Relaxed structures: C2/c NdNbO4(010) on Fd-3m Si(110)

3 cells of NdNbO4(010) on 4 of Si(110), with [101] along [001]; the film is strained by +3.3% and −4.1% in the plane and +1.3% along its normal. The learned potential PET-MAD placed the film on the substrate, for up to three pairs of terminations. DFT then relaxed up to 6 Å on each side of the interface, with the rest of the substrate held and the rest of the film rigid, and the same atoms of each slab alone.

The interface (8 H, 24 Nb, 24 Nd, 96 O and 96 Si atoms), relaxed in r2SCAN+rVV10:
248
Lattice="0 5.431 0 -15.3612 0 0 0 0 60.48" pbc="T T F"
H -15.353 2.223 7.315
H -11.513 2.223 7.315
H -7.673 2.223 7.315
H -3.832 2.223 7.315
H -13.43 4.58 7.315
H -9.589 4.58 7.315
H -5.749 4.58 7.315
H -1.909 4.58 7.315
Si -13.434 0.02 8.531
Si -9.593 0.02 8.531
Si -5.753 0.02 8.531
Si -1.913 0.02 8.531
Si -15.353 1.355 8.532
Si -11.513 1.355 8.532
Si -7.672 1.355 8.532
Si -3.832 1.355 8.532
Si -15.355 2.723 10.431
Si -11.515 2.723 10.431
Si -7.675 2.723 10.431
Si -3.834 2.723 10.431
Si -13.434 4.077 10.43
Si -9.594 4.077 10.43
Si -5.754 4.077 10.43
Si -1.913 4.077 10.43
Si -13.439 0.004 12.345
Si -9.598 0.004 12.345
Si -5.758 0.004 12.345
Si -1.918 0.004 12.345
Si -15.357 1.359 12.344
Si -11.517 1.359 12.344
Si -7.677 1.359 12.344
Si -3.836 1.359 12.344
Si -11.521 2.716 14.258
Si -7.681 2.716 14.258
Si -3.84 2.716 14.258
Si 0 2.716 14.258
Si -13.441 4.073 14.258
Si -9.601 4.073 14.258
Si -5.76 4.073 14.258
Si -1.92 4.073 14.258
Si -13.441 0 16.179
Si -9.601 0 16.179
Si -5.76 0 16.179
Si -1.92 0 16.179
Si -11.521 1.358 16.179
Si -7.681 1.358 16.179
Si -3.84 1.358 16.179
Si 0 1.358 16.179
Si -11.521 2.716 18.099
Si -7.681 2.716 18.099
Si -3.84 2.716 18.099
Si 0 2.716 18.099
Si -13.441 4.073 18.099
Si -9.601 4.073 18.099
Si -5.76 4.073 18.099
Si -1.92 4.073 18.099
Si -13.441 0 20.019
Si -9.601 0 20.019
Si -5.76 0 20.019
Si -1.92 0 20.019
Si -11.521 1.358 20.019
Si -7.681 1.358 20.019
Si -3.84 1.358 20.019
Si 0 1.358 20.019
Si -11.521 2.716 21.939
Si -7.681 2.716 21.939
Si -3.84 2.716 21.939
Si 0 2.716 21.939
Si -13.441 4.073 21.939
Si -9.601 4.073 21.939
Si -5.76 4.073 21.939
Si -1.92 4.073 21.939
Si -13.441 0 23.859
Si -9.601 0 23.859
Si -5.76 0 23.859
Si -1.92 0 23.859
Si -11.521 1.358 23.859
Si -7.681 1.358 23.859
Si -3.84 1.358 23.859
Si 0 1.358 23.859
Si -7.669 2.78 25.7
Si -11.532 2.693 25.806
Si -3.828 2.668 25.831
Si -0.012 2.72 25.808
Si -13.439 4.061 25.771
Si -9.632 4.057 25.756
Si -5.713 4.069 25.765
Si -1.94 4.074 25.792
Si -7.678 1.341 27.492
Si -9.571 0.042 27.617
Si -13.447 0.016 27.66
Si -5.777 0.013 27.664
Si -0.007 1.328 27.718
Si -1.928 5.414 27.731
Si -11.515 1.357 27.775
Si -3.853 1.36 27.83
Si -5.955 3.912 29.413
Si -9.375 4.049 29.437
Si -7.711 2.412 29.507
Si -11.456 2.982 29.521
Si -13.569 4.039 29.514
Si -1.823 3.967 29.577
Si -15.33 2.505 29.746
Si -3.902 2.786 29.739
O -6.355 4.564 30.93
O -9.349 4.706 31.028
O -1.429 4.815 30.967
O -13.727 4.865 30.97
O -11.271 2.615 31.203
O -3.87 5.37 31.578
Nd -7.603 0.781 32.108
Nd -2.159 1.403 32.075
Nd -12.936 1.199 32.226
Nb -15.287 4.037 32.196
Nb -4.864 4.09 32.231
Nb -10.205 3.699 32.539
O -0.203 0.4 32.944
O -9.108 2.27 33.094
O -11.178 5.218 33.133
O -14.007 3.022 33.214
O -3.823 2.857 33.27
O -5.961 5.117 33.44
O -1.21 3.053 33.732
O -6.562 2.48 33.841
O -8.663 4.862 33.814
O -11.523 2.712 33.918
O -2.971 0.149 34.092
O -13.365 0.176 34.274
Nb -7.42 3.81 34.866
Nb -12.635 4.006 34.866
Nb -2.376 4.02 34.9
Nd -10.096 1.134 35.011
Nd -4.888 1.242 34.998
Nd -15.199 1.339 35.038
O -8.73 2.987 35.902
O -13.85 3.102 35.945
O -11.296 4.73 35.949
O -1.036 4.807 35.934
O -3.619 3.08 35.954
O -6.254 4.764 35.967
O -13.808 0.31 36.852
O -8.688 0.31 36.852
O -3.568 0.31 36.852
O -11.408 2.105 36.851
O -6.288 2.105 36.851
O -1.167 2.105 36.851
Nd -15.171 3.924 37.81
Nd -10.051 3.924 37.81
Nd -4.931 3.924 37.81
Nb -12.61 1.21 37.934
Nb -7.489 1.21 37.934
Nb -2.369 1.21 37.934
O -13.508 2.548 38.886
O -8.388 2.548 38.886
O -3.267 2.548 38.886
O -11.715 5.299 38.886
O -6.595 5.299 38.886
O -1.474 5.299 38.886
O -10.947 2.548 39.657
O -5.826 2.548 39.657
O -0.706 2.548 39.657
O -14.279 5.294 39.66
O -9.158 5.294 39.66
O -4.038 5.294 39.66
Nb -15.173 1.206 40.609
Nb -10.052 1.206 40.609
Nb -4.932 1.206 40.609
Nd -12.61 3.923 40.734
Nd -7.49 3.923 40.734
Nd -2.369 3.923 40.734
O -11.251 0.309 41.695
O -6.13 0.309 41.695
O -1.01 0.309 41.695
O -13.97 2.104 41.688
O -8.85 2.104 41.688
O -3.729 2.104 41.688
O -11.248 3.025 42.568
O -6.128 3.025 42.568
O -1.007 3.025 42.568
O -13.968 4.82 42.568
O -8.848 4.82 42.568
O -3.727 4.82 42.568
Nd -12.611 1.208 43.526
Nd -7.491 1.208 43.526
Nd -2.37 1.208 43.526
Nb -15.17 3.926 43.65
Nb -10.05 3.926 43.65
Nb -4.929 3.926 43.65
O -14.275 2.584 44.603
O -9.155 2.584 44.603
O -4.034 2.584 44.603
O -10.948 5.263 44.602
O -5.828 5.263 44.602
O -0.707 5.263 44.602
O -11.719 2.579 45.376
O -6.598 2.579 45.376
O -1.478 2.579 45.376
O -13.507 5.263 45.373
O -8.386 5.263 45.373
O -3.266 5.263 45.373
Nb -12.613 3.921 46.326
Nb -7.492 3.921 46.326
Nb -2.372 3.921 46.326
Nd -15.17 1.208 46.45
Nd -10.05 1.208 46.45
Nd -4.93 1.208 46.45
O -13.811 3.024 47.411
O -8.691 3.024 47.411
O -3.57 3.024 47.411
O -11.41 4.819 47.404
O -6.289 4.819 47.404
O -1.169 4.819 47.404
O -13.853 0.364 48.412
O -8.732 0.364 48.412
O -3.612 0.364 48.412
O -11.37 2.052 48.401
O -6.25 2.052 48.401
O -1.129 2.052 48.401
Nd -15.175 3.925 49.31
Nd -10.055 3.925 49.31
Nd -4.934 3.925 49.31
Nb -12.611 1.215 49.501
Nb -7.49 1.215 49.501
Nb -2.37 1.215 49.501
O -13.637 2.495 50.421
O -8.517 2.495 50.421
O -3.396 2.495 50.421
O -11.628 5.328 50.413
O -6.507 5.328 50.413
O -1.387 5.328 50.413
O -11.136 2.523 51.176
O -6.016 2.523 51.176
O -0.895 2.523 51.176
O -14.138 5.288 51.22
O -9.018 5.288 51.22
O -3.897 5.288 51.22
Nb -15.196 1.203 52.066
Nb -10.076 1.203 52.066
Nb -4.956 1.203 52.066
Nd -12.624 3.912 52.304
Nd -7.504 3.912 52.304
Nd -2.383 3.912 52.304
O -11.176 0.222 53.145
O -6.056 0.222 53.145
O -0.935 0.222 53.145
O -14.127 2.216 53.146
O -9.007 2.216 53.146
O -3.886 2.216 53.146

The strained slab of C2/c NdNbO4(010) alone (24 Nb, 24 Nd and 96 O atoms), relaxed in r2SCAN+rVV10:
144
Lattice="0 5.431 0 -15.3612 0 0 0 0 35.84" pbc="T T F"
O -11.12 2.945 7.023
O -5.999 2.944 7.023
O -0.878 2.945 7.024
O -14.024 4.946 7.026
O -8.904 4.946 7.026
O -3.783 4.946 7.026
Nd -12.551 1.212 7.9
Nd -7.431 1.212 7.9
Nd -2.31 1.212 7.9
Nb -15.122 3.932 8.076
Nb -10.002 3.932 8.076
Nb -4.881 3.932 8.076
O -14.08 2.561 8.924
O -8.96 2.561 8.924
O -3.839 2.561 8.924
O -11.035 5.291 8.961
O -5.915 5.291 8.961
O -0.794 5.291 8.961
O -11.557 2.65 9.749
O -6.437 2.649 9.749
O -1.317 2.649 9.749
O -13.54 5.224 9.747
O -8.42 5.224 9.747
O -3.299 5.224 9.747
Nb -12.526 3.955 10.691
Nb -7.405 3.955 10.691
Nb -2.285 3.955 10.691
Nd -15.092 1.233 10.797
Nd -9.971 1.233 10.797
Nd -4.851 1.233 10.796
O -13.793 3.07 11.73
O -8.672 3.07 11.73
O -3.552 3.07 11.73
O -11.257 4.827 11.737
O -6.137 4.827 11.737
O -1.016 4.827 11.737
O -13.719 0.336 12.646
O -8.599 0.336 12.646
O -3.478 0.336 12.646
O -11.319 2.131 12.645
O -6.198 2.131 12.645
O -1.078 2.131 12.645
Nd -15.082 3.95 13.603
Nd -9.961 3.95 13.603
Nd -4.841 3.95 13.603
Nb -12.52 1.237 13.727
Nb -7.4 1.237 13.727
Nb -2.28 1.237 13.727
O -13.419 2.574 14.68
O -8.298 2.574 14.68
O -3.178 2.574 14.68
O -11.626 5.326 14.68
O -6.505 5.326 14.68
O -1.385 5.326 14.68
O -10.857 2.574 15.45
O -5.737 2.574 15.45
O -0.616 2.574 15.45
O -14.189 5.32 15.454
O -9.069 5.32 15.454
O -3.948 5.32 15.454
Nb -15.083 1.232 16.403
Nb -9.963 1.232 16.403
Nb -4.843 1.232 16.403
Nd -12.521 3.95 16.527
Nd -7.4 3.95 16.527
Nd -2.28 3.95 16.527
O -11.161 0.335 17.488
O -6.041 0.335 17.488
O -0.92 0.335 17.488
O -13.881 2.13 17.482
O -8.76 2.13 17.482
O -3.64 2.13 17.482
O -11.159 3.052 18.362
O -6.038 3.052 18.362
O -0.918 3.052 18.362
O -13.879 4.847 18.361
O -8.758 4.847 18.361
O -3.638 4.847 18.361
Nd -12.522 1.235 19.32
Nd -7.401 1.235 19.32
Nd -2.281 1.235 19.32
Nb -15.081 3.952 19.444
Nb -9.96 3.952 19.444
Nb -4.84 3.952 19.444
O -14.186 2.61 20.396
O -9.065 2.61 20.396
O -3.945 2.61 20.396
O -10.859 5.29 20.396
O -5.738 5.29 20.396
O -0.618 5.29 20.396
O -11.629 2.605 21.17
O -6.509 2.605 21.17
O -1.388 2.605 21.17
O -13.417 5.29 21.167
O -8.297 5.29 21.167
O -3.176 5.29 21.167
Nb -12.523 3.948 22.119
Nb -7.403 3.948 22.119
Nb -2.282 3.948 22.119
Nd -15.081 1.234 22.244
Nd -9.961 1.234 22.244
Nd -4.84 1.234 22.244
O -13.722 3.051 23.205
O -8.601 3.051 23.205
O -3.481 3.051 23.205
O -11.32 4.846 23.198
O -6.2 4.846 23.198
O -1.08 4.846 23.198
O -13.763 0.391 24.206
O -8.643 0.391 24.206
O -3.523 0.391 24.206
O -11.281 2.078 24.195
O -6.16 2.078 24.195
O -1.04 2.078 24.195
Nd -15.086 3.952 25.104
Nd -9.965 3.952 25.104
Nd -4.845 3.952 25.104
Nb -12.521 1.242 25.294
Nb -7.401 1.242 25.294
Nb -2.281 1.242 25.294
O -13.548 2.521 26.215
O -8.427 2.521 26.215
O -3.307 2.521 26.215
O -11.538 5.355 26.207
O -6.418 5.355 26.207
O -1.298 5.355 26.207
O -11.046 2.55 26.97
O -5.926 2.55 26.97
O -0.806 2.55 26.97
O -14.049 5.315 27.014
O -8.928 5.315 27.014
O -3.808 5.315 27.014
Nb -15.107 1.229 27.86
Nb -9.987 1.229 27.86
Nb -4.866 1.229 27.86
Nd -12.535 3.939 28.097
Nd -7.414 3.939 28.097
Nd -2.294 3.939 28.097
O -11.087 0.248 28.939
O -5.966 0.248 28.939
O -0.846 0.248 28.939
O -14.038 2.243 28.94
O -8.918 2.243 28.94
O -3.797 2.243 28.94
